Relaxed structures from a DFT study of AlH(N(CH3)3) adsorbed on Co(0001)

They can include metastable forms and reference structures, such as a clean host or a free molecule. Learned potentials proposed many of the starting structures, and made any amorphous part.

A slab (AlC3Co64H10N, net moment 102.6 μB), relaxed in rev-vdW-DF2 with the first 32 atoms held:
79
Lattice="9.913 0 0 -4.9565 8.5849 0 0 0 25" pbc="T T F"
Co 0 1.431 6
Co 2.478 1.431 6
Co 4.957 1.431 6
Co 7.435 1.431 6
Co -1.239 3.577 6
Co 1.239 3.577 6
Co 3.717 3.577 6
Co 6.196 3.577 6
Co -2.478 5.723 6
Co 0 5.723 6
Co 2.478 5.723 6
Co 4.957 5.723 6
Co -3.717 7.87 6
Co -1.239 7.87 6
Co 1.239 7.87 6
Co 3.717 7.87 6
Co 1.239 0.715 8.001
Co 3.717 0.715 8.001
Co 6.196 0.715 8.001
Co 8.674 0.715 8.001
Co 0 2.862 8.001
Co 2.478 2.862 8.001
Co 4.957 2.862 8.001
Co 7.435 2.862 8.001
Co -1.239 5.008 8.001
Co 1.239 5.008 8.001
Co 3.717 5.008 8.001
Co 6.196 5.008 8.001
Co -2.478 7.154 8.001
Co 0 7.154 8.001
Co 2.478 7.154 8.001
Co 4.957 7.154 8.001
Co 0.014 1.43 10.021
Co 2.485 1.428 10.049
Co 7.425 1.427 10.02
Co -1.234 3.571 10.043
Co 1.243 3.575 10.041
Co 3.724 3.572 10.049
Co 6.199 3.576 10.044
Co -2.473 5.721 10.04
Co 0.007 5.722 10.043
Co 2.486 5.712 10.019
Co 4.957 5.719 10.033
Co -3.713 7.871 10.033
Co -1.237 7.867 10.044
Co 1.237 7.881 10.019
Co 4.961 1.428 10.057
Co 3.729 7.864 10.054
Co 1.234 0.726 11.986
Co 3.724 0.714 11.994
Co 6.217 0.703 12.008
Co 8.676 0.8 11.957
Co 0.006 2.865 11.99
Co 2.479 2.861 11.991
Co 4.961 2.857 11.994
Co 7.436 2.86 11.986
Co -1.231 5.003 11.985
Co 1.24 5.001 11.99
Co 3.705 5.007 11.986
Co 6.208 4.985 11.982
Co 2.406 7.109 11.952
Co 5.043 7.104 12.024
Co -2.452 7.154 11.982
Co 0.003 7.154 11.986
H 5.346 6.933 13.566
Al 3.71 7.872 13.706
H 2.783 5.895 15.713
N 3.655 7.827 15.718
H 1.542 7.996 15.737
H 7.374 0.962 15.804
H 4.565 5.914 15.8
H -0.099 0.98 15.87
H -4.155 8.024 15.884
C 3.65 6.405 16.156
C 2.412 8.51 16.167
C 4.854 8.532 16.244
H 3.597 6.353 17.256
H 2.356 8.495 17.268
H 4.835 8.532 17.347

A slab (AlC3Co64H10N, net moment 102.8 μB), relaxed in rev-vdW-DF2 with the first 32 atoms held:
79
Lattice="9.913 0 0 -4.9565 8.5849 0 0 0 25" pbc="T T F"
Co 0 1.431 6
Co 2.478 1.431 6
Co 4.957 1.431 6
Co 7.435 1.431 6
Co -1.239 3.577 6
Co 1.239 3.577 6
Co 3.717 3.577 6
Co 6.196 3.577 6
Co -2.478 5.723 6
Co 0 5.723 6
Co 2.478 5.723 6
Co 4.957 5.723 6
Co -3.717 7.87 6
Co -1.239 7.87 6
Co 1.239 7.87 6
Co 3.717 7.87 6
Co 1.239 0.715 8.001
Co 3.717 0.715 8.001
Co 6.196 0.715 8.001
Co 8.674 0.715 8.001
Co 0 2.862 8.001
Co 2.478 2.862 8.001
Co 4.957 2.862 8.001
Co 7.435 2.862 8.001
Co -1.239 5.008 8.001
Co 1.239 5.008 8.001
Co 3.717 5.008 8.001
Co 6.196 5.008 8.001
Co -2.478 7.154 8.001
Co 0 7.154 8.001
Co 2.478 7.154 8.001
Co 4.957 7.154 8.001
Co 0.006 1.43 10.046
Co 2.483 1.428 10.043
Co 4.961 1.431 10.047
Co 7.436 1.415 10.014
Co -1.234 3.573 10.019
Co 1.242 3.572 10.046
Co 3.72 3.573 10.043
Co 6.198 3.586 10.044
Co -2.485 5.717 10.041
Co 0.016 5.731 10.011
Co 2.484 5.721 10.045
Co 4.96 5.721 10.032
Co -3.713 7.87 10.043
Co -1.237 7.866 10.046
Co 1.242 7.868 10.043
Co 3.722 7.866 10.046
Co 7.446 2.789 11.948
Co -1.17 5.036 11.938
Co 1.239 0.72 11.988
Co 3.717 0.715 11.988
Co 6.194 0.711 11.988
Co 8.676 0.714 11.988
Co 4.962 2.849 11.997
Co -0.019 2.873 12.013
Co 2.473 2.86 11.988
Co 1.24 5.008 11.987
Co 3.698 5.005 11.982
Co 6.128 5.048 12.042
Co -2.464 7.156 11.995
Co 0.002 7.156 11.987
Co 2.477 7.155 11.991
Co 4.95 7.172 11.982
H 5.874 5.202 13.611
Al -2.433 4.27 13.722
H -0.125 4.125 15.576
H -1.319 6.247 15.621
H -1.02 2.593 15.736
N -2.229 4.336 15.723
H -3.089 6.271 15.847
H 6.465 2.625 15.995
C -0.967 3.634 16.082
H 5.598 4.185 16.058
C -2.16 5.763 16.137
C 6.518 3.663 16.351
H -0.825 3.664 17.175
H -2.02 5.828 17.229
H 6.623 3.676 17.449

A slab (AlC3Co64H10N, net moment 102.6 μB), relaxed in rev-vdW-DF2 with the first 32 atoms held:
79
Lattice="9.913 0 0 -4.9565 8.5849 0 0 0 25" pbc="T T F"
Co 0 1.431 6
Co 2.478 1.431 6
Co 4.957 1.431 6
Co 7.435 1.431 6
Co -1.239 3.577 6
Co 1.239 3.577 6
Co 3.717 3.577 6
Co 6.196 3.577 6
Co -2.478 5.723 6
Co 0 5.723 6
Co 2.478 5.723 6
Co 4.957 5.723 6
Co -3.717 7.87 6
Co -1.239 7.87 6
Co 1.239 7.87 6
Co 3.717 7.87 6
Co 1.239 0.715 8.001
Co 3.717 0.715 8.001
Co 6.196 0.715 8.001
Co 8.674 0.715 8.001
Co 0 2.862 8.001
Co 2.478 2.862 8.001
Co 4.957 2.862 8.001
Co 7.435 2.862 8.001
Co -1.239 5.008 8.001
Co 1.239 5.008 8.001
Co 3.717 5.008 8.001
Co 6.196 5.008 8.001
Co -2.478 7.154 8.001
Co 0 7.154 8.001
Co 2.478 7.154 8.001
Co 4.957 7.154 8.001
Co 0.004 1.428 10.041
Co 2.485 1.43 10.042
Co 4.964 1.418 10.017
Co 7.436 1.428 10.036
Co -1.236 3.578 10.036
Co 1.24 3.575 10.044
Co 3.713 3.589 10.017
Co -2.464 5.723 10.02
Co 0.007 5.72 10.049
Co 4.946 5.72 10.019
Co -3.713 7.864 10.043
Co -1.236 7.867 10.041
Co 1.245 7.865 10.049
Co 3.72 7.869 10.044
Co 6.207 3.571 10.054
Co 2.482 5.721 10.057
Co 4.881 2.814 11.945
Co 1.247 0.712 11.985
Co 3.717 0.708 11.989
Co 6.183 0.715 11.985
Co 8.686 0.694 11.983
Co 7.517 2.813 12.035
Co 0.025 2.861 11.983
Co 2.48 2.861 11.986
Co -1.244 5.019 11.986
Co 1.246 5.006 11.994
Co 3.74 4.994 12.008
Co 6.198 5.095 11.955
Co 2.483 7.149 11.994
Co -2.472 7.158 11.99
Co 0.001 7.154 11.991
Co 4.957 7.153 11.987
H 7.788 2.656 13.591
Al 6.164 3.588 13.705
H 5.132 1.592 15.635
H 3.889 3.688 15.608
N 6 3.524 15.71
H 4.754 5.24 15.741
H 6.906 1.61 15.825
H -2.726 5.262 15.95
H -1.824 3.722 16.001
C 5.972 2.098 16.132
C 4.731 4.199 16.093
C 7.164 4.225 16.311
H 5.855 2.035 17.227
H 4.612 4.172 17.189
H 7.082 4.214 17.411
